Relaxed crystal structures

Ba9Zn4N (I4/m), relaxed in r2SCAN+rVV10:
{"group": "I4/m", "cell": {"a": 13.614, "c": 5.713}, "sites": [["Ba", "2a", 0, 0, 0], ["Ba", "8h", 0.106, 0.3652, 0], ["Ba", "8h", 0.3337, 0.6037, 0], ["Zn", "8h", 0.1097, 0.7575, 0], ["N", "2b", 0, 0, 0.5]]}

BaZn3 (Pmmn), relaxed in r2SCAN+rVV10:
{"group": "Pmmn", "origin": 2, "cell": {"a": 4.317, "b": 6.967, "c": 6.348}, "sites": [["Ba", "2a", 0.25, 0.25, 0.1012], ["Zn", "2b", 0.25, 0.75, 0.3567], ["Zn", "4e", 0.25, 0.0536, 0.5975]]}

Ba3Zn5 (P63/mmc), relaxed in r2SCAN+rVV10:
{"group": "P6_3/mmc", "cell": {"a": 6.056, "c": 13.594}, "sites": [["Ba", "2a", 0, 0, 0], ["Ba", "4f", "1/3", "2/3", 0.1185], ["Zn", "4f", "1/3", "2/3", 0.6357], ["Zn", "6h", 0.8598, 0.7196, 0.25]]}

Ba2Zn3 (Immm), relaxed in r2SCAN+rVV10:
{"group": "Immm", "cell": {"a": 4.481, "b": 6.203, "c": 10.43}, "sites": [["Ba", "4i", 0, 0, 0.3232], ["Zn", "2b", 0, 0.5, 0.5], ["Zn", "4g", 0, 0.2024, 0]]}

BaZn5 (Cmcm), relaxed in r2SCAN+rVV10:
{"group": "Cmcm", "cell": {"a": 10.724, "b": 8.238, "c": 5.238}, "sites": [["Ba", "4c", 0, 0.1626, 0.25], ["Zn", "4c", 0, 0.5793, 0.25], ["Zn", "8e", 0.2976, 0, 0], ["Zn", "8g", 0.1939, 0.7717, 0.25]]}

Ba3Zn4 (Cmcm), relaxed in r2SCAN+rVV10:
{"group": "Cmcm", "cell": {"a": 4.556, "b": 12.166, "c": 15.082}, "sites": [["Ba", "4c", 0, 0.0221, 0.25], ["Ba", "8f", 0, 0.2574, 0.6018], ["Zn", "4a", 0, 0, 0], ["Zn", "4c", 0, 0.3245, 0.25], ["Zn", "8f", 0, 0.4517, 0.0752]]}

Ba5Zn2 (C2/c), relaxed in r2SCAN+rVV10:
{"group": "C2/c", "cell": {"a": 19.535, "b": 7.937, "c": 8.402, "beta": 98.37}, "sites": [["Ba", "4e", 0, 0.0611, 0.25], ["Ba", "8f", 0.093, 0.3861, 0.9385], ["Ba", "8f", 0.2162, 0.0691, 0.3224], ["Zn", "8f", 0.1067, 0.2092, 0.5716]]}

Ba4Zn4N (I4/mmm), relaxed in r2SCAN+rVV10:
{"group": "I4/mmm", "cell": {"a": 7.831, "c": 8.642}, "sites": [["Ba", "8h", 0.2497, 0.2497, 0], ["Zn", "4d", 0, 0.5, 0.25], ["Zn", "4e", 0, 0, 0.2257], ["N", "2a", 0, 0, 0]]}
